Relaxed structures from a DFT study of these cases:
- bis(ethylcyclopentadienyl)ruthenium adsorbed on a full inhibitor layer of acetylacetone (enol) (bound by Hacac → C5H7O2* + ½ H2; 3.4 per nm²) on bare TiN(100)
- the reaction [C5H7O2]* + Ru(EtCp)2 → EtCp* + [C5H7O2]Ru(EtCp)* (Ru(EtCp)2 = bis(ethylcyclopentadienyl)ruthenium) at a full inhibitor layer of acetylacetone (enol) (bound by Hacac → C5H7O2* + ½ H2; 3.4 per nm²) on bare TiN(100)
- bis(ethylcyclopentadienyl)ruthenium adsorbed on a full inhibitor layer of acetylacetone (enol) (bound by Hacac → C5H7O2* + ½ H2; 3.4 per nm²), less one molecule per cell, on bare TiN(100)
- the reaction Ru(EtCp)2 → C14H17Ru* + H* (by C-H scission, on the surface's metal atoms; Ru(EtCp)2 = bis(ethylcyclopentadienyl)ruthenium) at a full inhibitor layer of acetylacetone (enol) (bound by Hacac → C5H7O2* + ½ H2; 3.4 per nm²), less one molecule per cell, on bare TiN(100)
- the reaction [C5H7O2]* + Ru(EtCp)2 → EtCp* + [C5H7O2]Ru(EtCp)* (Ru(EtCp)2 = bis(ethylcyclopentadienyl)ruthenium) at a full inhibitor layer of acetylacetone (enol) (bound by Hacac → C5H7O2* + ½ H2; 3.4 per nm²), less one molecule per cell, on bare TiN(100)

They can include metastable forms and reference structures, such as a clean host or a free molecule. Learned potentials proposed many of the starting structures, and made any amorphous part.

A slab (C39H53N80O10RuTi80), relaxed in r2SCAN+rVV10 with the first 80 atoms held:
263
Lattice="13.3585 0 0 0 13.3585 0 0 0 30" pbc="T T F"
N 0 0 6
N 6.679 0 6
Ti 4.676 0.668 6
Ti 11.355 0.668 6
N 2.672 1.336 6
N 9.351 1.336 6
Ti 0.668 2.004 6
Ti 7.347 2.004 6
N 5.343 2.672 6
N 12.023 2.672 6
Ti 3.34 3.34 6
Ti 10.019 3.34 6
N 1.336 4.008 6
N 8.015 4.008 6
Ti 6.011 4.676 6
Ti 12.691 4.676 6
N 4.008 5.343 6
N 10.687 5.343 6
Ti 2.004 6.011 6
Ti 8.683 6.011 6
N 0 6.679 6
N 6.679 6.679 6
Ti 4.676 7.347 6
Ti 11.355 7.347 6
N 2.672 8.015 6
N 9.351 8.015 6
Ti 0.668 8.683 6
Ti 7.347 8.683 6
N 5.343 9.351 6
N 12.023 9.351 6
Ti 3.34 10.019 6
Ti 10.019 10.019 6
N 1.336 10.687 6
N 8.015 10.687 6
Ti 6.011 11.355 6
Ti 12.691 11.355 6
N 4.008 12.023 6
N 10.687 12.023 6
Ti 2.004 12.691 6
Ti 8.683 12.691 6
Ti 0 0 8.112
Ti 6.679 0 8.112
N 4.676 0.668 8.112
N 11.355 0.668 8.112
Ti 2.672 1.336 8.112
Ti 9.351 1.336 8.112
N 0.668 2.004 8.112
N 7.347 2.004 8.112
Ti 5.343 2.672 8.112
Ti 12.023 2.672 8.112
N 3.34 3.34 8.112
N 10.019 3.34 8.112
Ti 1.336 4.008 8.112
Ti 8.015 4.008 8.112
N 6.011 4.676 8.112
N 12.691 4.676 8.112
Ti 4.008 5.343 8.112
Ti 10.687 5.343 8.112
N 2.004 6.011 8.112
N 8.683 6.011 8.112
Ti 0 6.679 8.112
Ti 6.679 6.679 8.112
N 4.676 7.347 8.112
N 11.355 7.347 8.112
Ti 2.672 8.015 8.112
Ti 9.351 8.015 8.112
N 0.668 8.683 8.112
N 7.347 8.683 8.112
Ti 5.343 9.351 8.112
Ti 12.023 9.351 8.112
N 3.34 10.019 8.112
N 10.019 10.019 8.112
Ti 1.336 10.687 8.112
Ti 8.015 10.687 8.112
N 6.011 11.355 8.112
N 12.691 11.355 8.112
Ti 4.008 12.023 8.112
Ti 10.687 12.023 8.112
N 2.004 12.691 8.112
N 8.683 12.691 8.112
N 0 0.001 10.244
N 6.678 0.005 10.242
Ti 4.64 0.663 10.221
Ti 11.32 0.652 10.225
Ti 0.7 2.004 10.23
Ti 7.376 2.01 10.23
N 5.342 2.675 10.24
N 12.023 2.669 10.237
Ti 3.309 3.336 10.236
Ti 9.991 3.331 10.229
Ti 6.043 4.694 10.224
Ti 12.724 4.682 10.217
N 4.007 5.341 10.246
N 10.689 5.338 10.241
Ti 1.981 6.023 10.23
Ti 8.656 6 10.215
Ti 4.673 7.349 10.234
Ti 11.378 7.341 10.223
N 9.359 8.015 10.235
Ti 0.692 8.674 10.228
Ti 7.343 8.656 10.207
N 12.03 9.35 10.238
N 5.34 9.351 10.238
Ti 3.319 10.028 10.225
Ti 10.026 10.047 10.209
N 8.01 10.689 10.236
Ti 5.991 11.361 10.222
Ti 12.695 11.351 10.232
Ti 2.028 12.682 10.229
Ti 8.712 12.706 10.22
N 2.672 1.334 10.27
N 9.352 1.338 10.269
N 1.336 4.01 10.263
N 8.013 4.007 10.259
N -0.001 6.684 10.262
N 6.672 6.681 10.26
N 2.678 8.014 10.266
N 1.332 10.687 10.265
N 4.009 12.019 10.258
N 10.695 12.021 10.261
Ti 5.339 2.676 12.212
Ti 12.013 2.671 12.208
Ti 10.684 5.35 12.219
Ti 4.007 5.357 12.227
Ti 9.351 8.018 12.209
Ti 5.353 9.345 12.223
Ti 12.019 9.353 12.222
Ti 8.02 10.683 12.211
Ti 13.356 13.347 12.221
Ti 6.678 13.353 12.217
N 4.7 0.676 12.323
N 11.377 0.671 12.333
N 0.652 1.996 12.34
N 7.328 1.996 12.342
N 5.986 4.674 12.325
N 12.663 4.671 12.305
N 2.018 6.006 12.317
N 8.709 6.025 12.319
N 4.682 7.346 12.341
N 0.656 8.684 12.301
N 7.361 8.703 12.334
N 3.356 10.01 12.297
N 10.013 9.996 12.339
N 12.688 11.353 12.333
N 1.987 12.695 12.307
N 8.661 12.681 12.324
Ti 2.673 1.327 12.434
Ti 9.354 1.329 12.432
N 3.354 3.352 12.367
N 10.037 3.354 12.355
Ti 1.34 3.998 12.39
Ti 8.023 4.004 12.388
Ti 0.012 6.677 12.397
Ti 6.701 6.678 12.411
N 11.333 7.353 12.352
Ti 2.681 8.026 12.431
Ti 1.338 10.681 12.429
N 6.037 11.345 12.352
Ti 4.001 12.018 12.401
Ti 10.68 12.023 12.42
O 4.006 12.035 14.343
O 2.786 1.258 14.431
O 9.471 1.282 14.41
O 1.042 4.122 14.399
O 7.785 4.169 14.371
O 13.263 6.721 14.406
O 6.765 6.817 14.421
O 2.639 8.076 14.383
O 1.334 10.633 14.376
O 10.608 11.976 14.386
H 12.195 2.132 14.853
H 5.498 2.43 14.884
H 0.544 1.786 15.166
H 7.144 1.883 15.21
C 0.057 3.878 15.161
C 6.884 4.013 15.249
C 13.074 2.436 15.442
C 12.604 6.23 15.375
H 11.051 7.68 15.446
C 6.391 2.615 15.499
C 3.288 1.243 15.6
C 9.826 1.199 15.628
C 6.401 6.426 15.572
C 2.28 8.1 15.601
C 1.31 10.418 15.626
C 10.513 12.149 15.64
C 4.277 12.298 15.551
C 12.614 4.878 15.739
H 9.994 3.316 15.818
H 3.237 3.371 15.798
H 5.833 10.864 15.756
C 6.328 5.082 15.968
H 1.847 6.062 15.982
H 13.295 12.009 16.019
C 11.752 7.204 16.139
H 5.232 8.143 16.068
H 11.566 10.352 16.138
C 3.979 0.161 16.169
H 3.533 6.474 16.191
C 1.702 9.214 16.232
C 10.25 0.02 16.256
H 9.823 10.268 16.347
C 4.949 11.193 16.313
C 3.093 2.489 16.426
C 9.723 2.462 16.441
C 2.518 6.833 16.372
H 4.266 10.338 16.36
H 12.785 2.284 16.484
H 6.071 2.465 16.531
H 11.918 4.569 16.51
C 6.004 7.519 16.526
H 12.397 7.996 16.53
C 10.696 10.915 16.482
C 0.83 11.568 16.469
H 1.6 12.347 16.473
H 6.872 8.163 16.697
H 2.065 2.536 16.795
H 8.69 2.621 16.758
H 5.775 4.851 16.871
H 6.763 0.142 17.017
H 11.199 6.74 16.953
H 4.315 0.278 17.193
H 10.338 0.054 17.335
H 10.346 2.421 17.335
H 3.766 2.52 17.282
H 1.544 9.136 17.301
H 5.234 11.486 17.322
H 2.352 6.953 17.443
H 5.649 7.14 17.483
H 10.795 11.145 17.543
H 0.619 11.277 17.498
H 7.49 11.058 17.888
C 7.279 13.285 17.94
C 7.661 11.991 18.404
C 7.716 0.88 18.908
H 7.579 1.95 18.856
H 3.695 11.851 18.926
H 4.116 9.467 19.062
H 5.871 9.619 19.087
H 3.846 1.117 19.483
C 5.006 9.304 19.674
C 8.337 12.128 19.656
C 4.184 12.282 19.786
Ru 6.286 12.895 19.85
H 5.086 8.232 19.861
C 8.368 0.17 19.964
H 9.982 10.846 20.032
C 4.261 0.319 20.081
H 8.414 10.089 20.21
C 8.968 11.008 20.422
H 8.802 0.615 20.847
C 4.844 11.559 20.832
C 4.938 10.074 20.987
C 4.968 0.471 21.312
H 4.069 9.729 21.563
H 5.815 9.842 21.598
H 5.192 1.404 21.806
C 5.324 12.526 21.772
C 9.043 11.233 21.926
H 9.646 12.111 22.167
H 8.046 11.39 22.339
H 9.496 10.375 22.426
H 5.857 12.301 22.684

A slab (C39H53N80O10RuTi80), relaxed in r2SCAN+rVV10 with the first 80 atoms held:
263
Lattice="13.3585 0 0 0 13.3585 0 0 0 30" pbc="T T F"
N 0 0 6
N 6.679 0 6
Ti 4.676 0.668 6
Ti 11.355 0.668 6
N 2.672 1.336 6
N 9.351 1.336 6
Ti 0.668 2.004 6
Ti 7.347 2.004 6
N 5.343 2.672 6
N 12.023 2.672 6
Ti 3.34 3.34 6
Ti 10.019 3.34 6
N 1.336 4.008 6
N 8.015 4.008 6
Ti 6.011 4.676 6
Ti 12.691 4.676 6
N 4.008 5.343 6
N 10.687 5.343 6
Ti 2.004 6.011 6
Ti 8.683 6.011 6
N 0 6.679 6
N 6.679 6.679 6
Ti 4.676 7.347 6
Ti 11.355 7.347 6
N 2.672 8.015 6
N 9.351 8.015 6
Ti 0.668 8.683 6
Ti 7.347 8.683 6
N 5.343 9.351 6
N 12.023 9.351 6
Ti 3.34 10.019 6
Ti 10.019 10.019 6
N 1.336 10.687 6
N 8.015 10.687 6
Ti 6.011 11.355 6
Ti 12.691 11.355 6
N 4.008 12.023 6
N 10.687 12.023 6
Ti 2.004 12.691 6
Ti 8.683 12.691 6
Ti 0 0 8.112
Ti 6.679 0 8.112
N 4.676 0.668 8.112
N 11.355 0.668 8.112
Ti 2.672 1.336 8.112
Ti 9.351 1.336 8.112
N 0.668 2.004 8.112
N 7.347 2.004 8.112
Ti 5.343 2.672 8.112
Ti 12.023 2.672 8.112
N 3.34 3.34 8.112
N 10.019 3.34 8.112
Ti 1.336 4.008 8.112
Ti 8.015 4.008 8.112
N 6.011 4.676 8.112
N 12.691 4.676 8.112
Ti 4.008 5.343 8.112
Ti 10.687 5.343 8.112
N 2.004 6.011 8.112
N 8.683 6.011 8.112
Ti 0 6.679 8.112
Ti 6.679 6.679 8.112
N 4.676 7.347 8.112
N 11.355 7.347 8.112
Ti 2.672 8.015 8.112
Ti 9.351 8.015 8.112
N 0.668 8.683 8.112
N 7.347 8.683 8.112
Ti 5.343 9.351 8.112
Ti 12.023 9.351 8.112
N 3.34 10.019 8.112
N 10.019 10.019 8.112
Ti 1.336 10.687 8.112
Ti 8.015 10.687 8.112
N 6.011 11.355 8.112
N 12.691 11.355 8.112
Ti 4.008 12.023 8.112
Ti 10.687 12.023 8.112
N 2.004 12.691 8.112
N 8.683 12.691 8.112
N 6.679 0.004 10.248
N 13.356 0.002 10.239
Ti 4.641 0.659 10.222
Ti 11.314 0.655 10.221
Ti 0.702 2.005 10.228
Ti 7.383 2.007 10.235
N 5.344 2.671 10.241
N 12.022 2.669 10.236
Ti 3.311 3.335 10.235
Ti 9.99 3.336 10.23
Ti 6.042 4.687 10.222
Ti 12.723 4.684 10.216
N 4.008 5.341 10.245
N 10.687 5.341 10.24
Ti 1.98 6.024 10.23
Ti 8.651 6 10.217
Ti 4.677 7.349 10.236
Ti 11.378 7.342 10.225
N 9.359 8.015 10.24
Ti 0.697 8.671 10.224
Ti 7.352 8.688 10.216
N 5.34 9.351 10.241
N 12.022 9.351 10.238
Ti 3.321 10.033 10.225
Ti 9.989 10.057 10.214
N 8.009 10.689 10.233
Ti 6.027 11.347 10.23
Ti 12.698 11.346 10.224
Ti 2.024 12.685 10.223
Ti 8.699 12.675 10.233
N 2.673 1.334 10.27
N 9.35 1.331 10.274
N 1.336 4.011 10.264
N 8.013 4.005 10.259
N -0.001 6.684 10.261
N 6.673 6.686 10.262
N 2.681 8.015 10.267
N 1.333 10.686 10.26
N 4.016 12.018 10.258
N 10.693 12.021 10.258
Ti 5.339 2.672 12.213
Ti 12.014 2.67 12.207
Ti 10.684 5.35 12.221
Ti 4.006 5.357 12.226
Ti 9.35 8.021 12.217
Ti 5.352 9.346 12.23
Ti 12.023 9.348 12.218
Ti 6.682 13.349 12.227
Ti 13.356 13.35 12.213
N 4.7 0.676 12.325
N 11.38 0.675 12.318
N 0.651 1.995 12.337
N 7.332 1.993 12.346
N 5.987 4.673 12.319
N 12.664 4.672 12.3
N 2.018 6.007 12.319
N 8.708 6.024 12.32
N 4.681 7.345 12.346
N 0.654 8.683 12.296
N 7.355 8.691 12.312
N 3.356 10.013 12.294
N 10.02 9.996 12.332
N 6.02 11.35 12.329
N 12.692 11.351 12.315
N 1.986 12.696 12.297
N 8.667 12.683 12.319
Ti 2.672 1.33 12.435
Ti 9.363 1.332 12.449
N 3.354 3.352 12.367
N 10.037 3.351 12.357
Ti 1.339 3.998 12.392
Ti 8.024 4.001 12.393
Ti 0.012 6.679 12.399
Ti 6.698 6.674 12.416
N 11.334 7.353 12.353
Ti 2.68 8.026 12.436
Ti 1.339 10.684 12.418
Ti 3.997 12.021 12.402
Ti 10.69 12.019 12.411
Ti 8.008 10.677 12.453
H 7.928 10.65 14.226
O 10.704 12.026 14.337
O 3.987 12.061 14.335
O 2.772 1.265 14.429
O 9.495 1.266 14.432
O 1.02 4.114 14.4
O 7.788 4.154 14.37
O 13.261 6.723 14.404
O 6.76 6.782 14.405
O 2.624 8.093 14.387
O 1.335 10.64 14.353
H 12.135 2.13 14.838
H 5.519 2.405 14.88
H 0.489 1.776 15.136
C 0.013 3.872 15.134
H 7.16 1.863 15.228
C 6.888 3.995 15.252
C 13.024 2.43 15.415
C 12.572 6.228 15.352
H 11.081 7.74 15.424
C 6.404 2.596 15.505
C 4.282 12.318 15.54
C 3.284 1.256 15.596
C 6.386 6.407 15.559
C 2.263 8.13 15.605
C 1.296 10.447 15.606
C 10.569 12.102 15.595
C 9.783 1.116 15.663
C 12.553 4.869 15.691
H 5.86 10.922 15.697
H 3.288 3.383 15.796
H 13.325 12.086 15.909
H 9.665 3.232 15.954
C 6.327 5.064 15.965
H 1.791 6.111 16.04
H 5.242 8.153 15.985
H 11.756 10.376 15.991
C 11.73 7.204 16.122
H 10.015 10.139 16.099
C 3.985 0.181 16.161
H 3.495 6.483 16.179
C 1.685 9.249 16.227
H 4.307 10.352 16.304
C 10.827 10.83 16.344
C 4.977 11.218 16.275
C 10.216 13.28 16.257
C 3.091 2.505 16.416
H 11.832 4.556 16.436
C 2.497 6.871 16.391
C 0.807 11.612 16.42
H 12.745 2.282 16.46
H 6.072 2.447 16.533
C 5.963 7.504 16.491
H 1.607 12.357 16.484
C 9.601 2.321 16.55
H 12.39 7.952 16.571
H 2.048 2.582 16.737
H 6.83 8.127 16.731
H 5.777 4.836 16.871
H 11.13 6.732 16.898
H 8.613 2.294 17.018
H 7.621 10.441 16.973
H 4.327 0.3 17.182
H 3.725 2.516 17.302
H 1.523 9.181 17.296
H 5.273 11.484 17.288
H 7.024 13.103 17.33
H 10.254 13.266 17.339
H 10.336 2.334 17.356
H 5.538 7.129 17.42
H 10.855 10.967 17.423
H 0.516 11.328 17.431
H 2.373 7.014 17.464
C 7.994 10.554 17.981
C 7.414 13.014 18.337
H 8.93 8.564 18.396
H 2.853 11.214 18.41
H 4.413 9.347 18.501
C 8.7 9.567 18.727
C 7.988 11.802 18.724
H 6.759 1.639 18.823
H 2.322 12.724 19.142
C 7.357 0.829 19.247
H 4.798 12.506 19.304
C 2.781 11.756 19.355
H 8.351 1.247 19.47
C 4.868 9.45 19.475
H 5.764 7.424 19.82
Ru 6.917 10.118 19.825
C 9.077 10.144 19.979
H 2.113 11.195 20.013
C 8.598 11.489 20.006
C 4.16 11.927 19.983
H 6.918 0.571 20.221
C 5.581 8.426 20.174
C 4.82 10.62 20.306
H 9.632 9.652 20.763
H 8.738 12.187 20.817
H 4.086 12.515 20.903
C 5.997 8.959 21.431
C 5.536 10.309 21.507
H 6.55 8.432 22.193
H 5.677 10.982 22.339

A slab (C39H53N80O10RuTi80), relaxed in r2SCAN+rVV10 with the first 80 atoms held:
263
Lattice="13.3585 0 0 0 13.3585 0 0 0 30" pbc="T T F"
N 0 0 6
N 6.679 0 6
Ti 4.676 0.668 6
Ti 11.355 0.668 6
N 2.672 1.336 6
N 9.351 1.336 6
Ti 0.668 2.004 6
Ti 7.347 2.004 6
N 5.343 2.672 6
N 12.023 2.672 6
Ti 3.34 3.34 6
Ti 10.019 3.34 6
N 1.336 4.008 6
N 8.015 4.008 6
Ti 6.011 4.676 6
Ti 12.691 4.676 6
N 4.008 5.343 6
N 10.687 5.343 6
Ti 2.004 6.011 6
Ti 8.683 6.011 6
N 0 6.679 6
N 6.679 6.679 6
Ti 4.676 7.347 6
Ti 11.355 7.347 6
N 2.672 8.015 6
N 9.351 8.015 6
Ti 0.668 8.683 6
Ti 7.347 8.683 6
N 5.343 9.351 6
N 12.023 9.351 6
Ti 3.34 10.019 6
Ti 10.019 10.019 6
N 1.336 10.687 6
N 8.015 10.687 6
Ti 6.011 11.355 6
Ti 12.691 11.355 6
N 4.008 12.023 6
N 10.687 12.023 6
Ti 2.004 12.691 6
Ti 8.683 12.691 6
Ti 0 0 8.112
Ti 6.679 0 8.112
N 4.676 0.668 8.112
N 11.355 0.668 8.112
Ti 2.672 1.336 8.112
Ti 9.351 1.336 8.112
N 0.668 2.004 8.112
N 7.347 2.004 8.112
Ti 5.343 2.672 8.112
Ti 12.023 2.672 8.112
N 3.34 3.34 8.112
N 10.019 3.34 8.112
Ti 1.336 4.008 8.112
Ti 8.015 4.008 8.112
N 6.011 4.676 8.112
N 12.691 4.676 8.112
Ti 4.008 5.343 8.112
Ti 10.687 5.343 8.112
N 2.004 6.011 8.112
N 8.683 6.011 8.112
Ti 0 6.679 8.112
Ti 6.679 6.679 8.112
N 4.676 7.347 8.112
N 11.355 7.347 8.112
Ti 2.672 8.015 8.112
Ti 9.351 8.015 8.112
N 0.668 8.683 8.112
N 7.347 8.683 8.112
Ti 5.343 9.351 8.112
Ti 12.023 9.351 8.112
N 3.34 10.019 8.112
N 10.019 10.019 8.112
Ti 1.336 10.687 8.112
Ti 8.015 10.687 8.112
N 6.011 11.355 8.112
N 12.691 11.355 8.112
Ti 4.008 12.023 8.112
Ti 10.687 12.023 8.112
N 2.004 12.691 8.112
N 8.683 12.691 8.112
N 6.679 0.004 10.247
N 13.356 0.002 10.239
Ti 4.641 0.659 10.223
Ti 11.315 0.654 10.222
Ti 0.702 2.005 10.227
Ti 7.383 2.007 10.236
N 5.343 2.671 10.24
N 12.022 2.669 10.235
Ti 3.311 3.335 10.237
Ti 9.99 3.337 10.229
Ti 6.042 4.686 10.221
Ti 12.722 4.683 10.216
N 4.007 5.341 10.246
N 10.687 5.342 10.24
Ti 1.979 6.023 10.231
Ti 8.651 6.001 10.218
Ti 4.677 7.348 10.236
Ti 11.378 7.343 10.225
N 9.359 8.016 10.24
Ti 0.697 8.671 10.225
Ti 7.353 8.689 10.214
N 5.339 9.351 10.241
N 12.023 9.351 10.239
Ti 3.321 10.033 10.225
Ti 9.992 10.058 10.215
N 8.011 10.688 10.232
Ti 6.029 11.347 10.229
Ti 12.697 11.346 10.225
Ti 2.023 12.685 10.223
Ti 8.7 12.674 10.234
N 2.673 1.334 10.27
N 9.349 1.331 10.273
N 1.336 4.011 10.265
N 8.013 4.006 10.259
N -0.001 6.684 10.261
N 6.673 6.686 10.261
N 2.681 8.014 10.267
N 1.333 10.686 10.262
N 4.016 12.018 10.256
N 10.693 12.021 10.262
Ti 5.338 2.671 12.215
Ti 12.012 2.67 12.206
Ti 10.683 5.35 12.221
Ti 4.006 5.357 12.228
Ti 9.349 8.022 12.217
Ti 5.352 9.345 12.229
Ti 12.023 9.349 12.218
Ti 6.681 13.35 12.225
Ti 13.355 13.35 12.213
N 4.699 0.677 12.324
N 11.378 0.675 12.321
N 0.65 1.995 12.333
N 7.33 1.993 12.344
N 5.986 4.674 12.317
N 12.663 4.673 12.297
N 2.017 6.006 12.321
N 8.708 6.024 12.32
N 4.681 7.345 12.344
N 0.655 8.683 12.298
N 7.356 8.691 12.308
N 3.356 10.012 12.294
N 10.022 9.997 12.334
N 6.021 11.35 12.329
N 12.691 11.351 12.319
N 1.985 12.695 12.296
N 8.667 12.683 12.322
Ti 2.671 1.329 12.438
Ti 9.364 1.333 12.443
N 3.352 3.352 12.37
N 10.035 3.352 12.354
Ti 1.337 3.998 12.393
Ti 8.023 4.002 12.392
Ti 0.011 6.678 12.397
Ti 6.699 6.675 12.412
N 11.334 7.353 12.353
Ti 2.681 8.026 12.435
Ti 1.34 10.684 12.423
Ti 8.009 10.678 12.45
Ti 3.997 12.02 12.397
Ti 10.691 12.02 12.421
H 7.951 10.633 14.222
O 3.982 12.068 14.323
O 2.75 1.265 14.43
O 9.483 1.288 14.427
O 0.995 4.102 14.404
O 7.767 4.154 14.368
O 13.26 6.721 14.405
O 6.77 6.8 14.403
O 2.634 8.088 14.384
O 1.336 10.636 14.362
O 10.691 12.032 14.357
H 12.057 2.142 14.816
H 5.428 2.455 14.823
H 0.414 1.762 15.094
C 13.328 3.865 15.114
H 7.056 1.865 15.175
C 6.84 4.004 15.224
C 12.546 6.226 15.333
C 12.959 2.424 15.382
H 11.061 7.744 15.384
C 6.318 2.615 15.452
C 4.289 12.325 15.525
C 3.233 1.235 15.609
C 6.392 6.421 15.554
C 2.267 8.114 15.601
C 1.288 10.426 15.613
C 10.402 12.064 15.594
C 9.659 1.091 15.671
C 12.505 4.865 15.659
H 5.962 11.035 15.669
H 3.181 3.356 15.871
C 6.29 5.075 15.941
H 9.486 3.199 16.001
H 1.843 6.073 15.956
H 5.255 8.156 16.036
H 9.764 10.101 15.988
H 13.229 11.982 15.959
C 11.696 7.203 16.091
H 11.513 10.304 16.057
C 3.954 0.168 16.163
H 3.519 6.5 16.224
C 1.687 9.229 16.228
H 4.44 10.34 16.214
C 5.047 11.251 16.235
C 10.563 10.768 16.33
C 9.987 13.219 16.259
H 12.689 2.274 16.43
H 11.764 4.552 16.385
C 2.494 6.847 16.374
C 0.762 11.568 16.438
C 2.99 2.456 16.458
H 5.975 2.465 16.476
C 6.009 7.518 16.503
H 1.515 12.363 16.458
C 9.472 2.279 16.582
H 12.353 7.946 16.553
H 6.881 8.153 16.688
H 1.939 2.497 16.755
H 5.731 4.85 16.842
H 11.079 6.733 16.854
H 8.509 2.204 17.096
H 4.289 0.281 17.186
H 1.522 9.155 17.296
H 5.296 11.498 17.265
H 9.916 13.168 17.339
H 6.801 0.146 17.396
H 10.24 2.299 17.357
H 3.601 2.453 17.361
H 2.294 6.959 17.44
H 7.663 10.925 17.356
H 10.493 10.883 17.41
H 5.638 7.139 17.454
H 0.533 11.277 17.462
H 4.405 9.088 18.26
H 3.181 11.427 18.278
C 7.759 11.104 18.417
C 6.931 0.153 18.473
H 5.817 1.969 18.743
H 8.797 9.26 19.141
C 7.442 12.363 19.072
C 6.616 1.396 19.225
H 2.669 0.255 19.329
H 7.475 2.08 19.31
C 4.608 9.35 19.288
C 8.377 10.231 19.357
C 3.139 11.497 19.368
H 4.393 13.241 19.532
H 2.12 11.198 19.649
C 3.381 12.936 19.805
H 5.87 7.649 20.024
C 4.095 10.508 19.954
Ru 6.327 10.528 19.982
H 6.29 1.184 20.247
C 5.37 8.584 20.222
C 7.721 12.14 20.481
C 8.354 10.871 20.634
H 3.278 13.049 20.886
C 4.582 10.469 21.3
H 7.589 12.867 21.267
C 5.35 9.276 21.47
H 8.754 10.469 21.553
H 4.372 11.194 22.07
H 5.834 8.958 22.38
